Relaxed point defects in LaMgAg4 (Cmmm)

Each is one defect in a periodic cell, named by the atoms that it adds and removes. Nearby atoms may have rearranged, and its site needn't be the most stable one. Unless it was free, the lattice is the bulk crystal's, which may come from another functional.

One La vacancy (Ag32La7Mg8), relaxed in r2SCAN:
47
Lattice="-5.7479 0 -9.35 0 0 -18.7 11.4958 -9.6239 9.35" pbc="T T T"
Ag -2.874 -1.54 -23.375
Ag -1.469 -2.496 -21.083
Mg -2.817 0 -21
Ag 0 -3.058 -18.7
Ag -2.746 -1.551 -18.7
Mg -2.817 0 -16.4
Ag 4.279 -7.128 -16.317
Ag -1.469 -2.496 -16.317
Ag 1.469 -2.496 -16.317
Ag 5.748 -6.379 -14.002
La 2.874 -4.812 -14.025
Ag 0 -3.245 -14.002
Ag -2.874 -1.54 -14.025
La 0 0 -13.902
Ag 4.307 -7.248 -11.653
Ag 7.189 -7.248 -11.653
Mg 0 -4.793 -11.66
Mg 5.748 -4.831 -11.66
Ag -1.441 -2.376 -11.653
Ag 1.441 -2.376 -11.653
Mg -2.931 0 -11.65
Ag 8.749 -8.073 -9.35
Ag 5.748 -6.388 -9.35
La 2.874 -4.812 -9.35
Ag 0 -3.236 -9.35
Ag -3.002 -1.551 -9.35
La 0 0 -9.35
Mg -2.931 0 -7.05
Ag 4.307 -7.248 -7.047
Ag 7.189 -7.248 -7.047
Mg 0 -4.793 -7.04
Mg 5.748 -4.831 -7.04
Ag -1.441 -2.376 -7.047
Ag 1.441 -2.376 -7.047
La 0 0 -4.798
Ag 8.622 -8.084 -4.675
Ag 5.748 -6.379 -4.698
La 2.874 -4.812 -4.675
Ag 0 -3.245 -4.698
Ag 4.279 -7.128 -2.383
Ag 7.217 -7.128 -2.383
Ag 1.469 -2.496 -2.383
Ag 8.494 -8.073 0
Ag 5.748 -6.566 0
La 2.874 -4.812 0
Ag 7.217 -7.128 2.383
Ag 8.622 -8.084 4.675
